Relaxed structures from a DFT study of these cases:
- the sublimation Mo4F20(s) → Mo4F20(g); molecular crystal, 1 formula unit per primitive cell
- the sublimation 1/4 Mo4F20(s) → MoF5(g); molecular crystal, 1 formula unit per primitive cell
- gaseous Mo4F20 in the saturated vapor over solid Mo4F20; molecular crystal, 1 formula unit per primitive cell
- gaseous MoF5 in the saturated vapor over solid Mo4F20; molecular crystal, 1 formula unit per primitive cell
- gaseous MoF5, the monomer of Mo4F20; 1 formula unit per primitive cell

They can include metastable forms, forms that only their symmetry keeps from distorting, and reference structures, such as a clean host or a free molecule. Many lattices were held, and may come from another functional.

The crystal (Mo4F20, net moment 2 μB), relaxed in rev-vdW-DF2 with the lattice free, with forces of up to 0.16 eV/Å left:
{"group": "C2/m", "cell": {"a": 9.618, "b": 14.31, "c": 5.156, "beta": 95.77}, "sites": [["F", "4i", 0.1344, 0, 0.4512], ["F", "4i", 0.1662, 0.5, 0.9136], ["F", "8j", 0.1044, 0.1861, 0.3132], ["F", "8j", 0.1169, 0.2941, 0.8793], ["F", "8j", 0.1267, 0.1015, 0.8703], ["F", "8j", 0.1281, 0.4066, 0.3635], ["Mo", "4g", 0, 0.2044, 0], ["Mo", "4i", 0.242, 0.5, 0.2541]]}

A free molecule (20 F and 4 Mo atoms, net moment 2 μB), relaxed in rev-vdW-DF2:
24
pbc="F F F"
F -2.809 -0.108 1.166
F -2.61 -2.737 1.924
F -1.963 -0.849 3.677
F 0.042 -2.05 2.234
F -0.322 -2.981 -2.123
F -1.271 -1.158 -3.946
F -1.666 0.344 -1.642
F -2.929 -2.029 -2.041
F 1.901 1.636 2.237
F 1.151 3.989 1.067
F -1.109 2.506 0.426
F -0.374 2.982 3.012
F 1.922 -0.858 0.096
F 3.397 -1.014 -2.217
F 3.882 0.968 -0.5
F 2.257 1.462 -2.674
F -1.082 -1.612 -0.064
F -0.385 0.483 1.856
F 0.698 -0.574 -2.151
F 1.237 1.603 -0.278
Mo -1.553 -1.217 1.908
Mo -1.2 -1.371 -2.11
Mo 0.399 2.344 1.454
Mo 2.386 0.241 -1.31

A free molecule (20 F and 4 Mo atoms, net moment 2 μB), relaxed in rev-vdW-DF2:
24
pbc="F F F"
F -1.736 -0.385 -1.267
F -4.202 0.495 -0.395
F -2.781 2.017 -2.062
F -2.66 2.539 0.66
F 0.348 0.433 2.112
F 0.453 -1.936 3.479
F -1.934 -2.379 2.136
F -1.601 -0.292 3.926
F 1.944 2.23 0.163
F 2.941 1.95 -2.395
F 0.359 1.122 -2.909
F 0.944 3.628 -1.975
F 2.688 -1.229 1.055
F 2 -3.731 0.183
F 3.374 -2.17 -1.447
F 0.632 -2.32 -1.731
F -2.055 0.072 1.25
F -0.502 1.771 -0.566
F 0.182 -1.76 0.761
F 1.659 -0.058 -1.01
Mo -2.461 1.114 -0.478
Mo -0.76 -1.001 2.438
Mo 1.312 1.874 -1.525
Mo 1.859 -1.985 -0.404

A free molecule (5 F and 1 Mo atoms, net moment 1 μB), relaxed in rev-vdW-DF2:
6
pbc="F F F"
F 0.28 1.448 -1.043
F 1.042 -1.549 -0.08
F -1.142 -0.748 -1.308
F -1.395 0.209 1.129
F 1.186 0.683 1.304
Mo 0.029 -0.043 -0.002
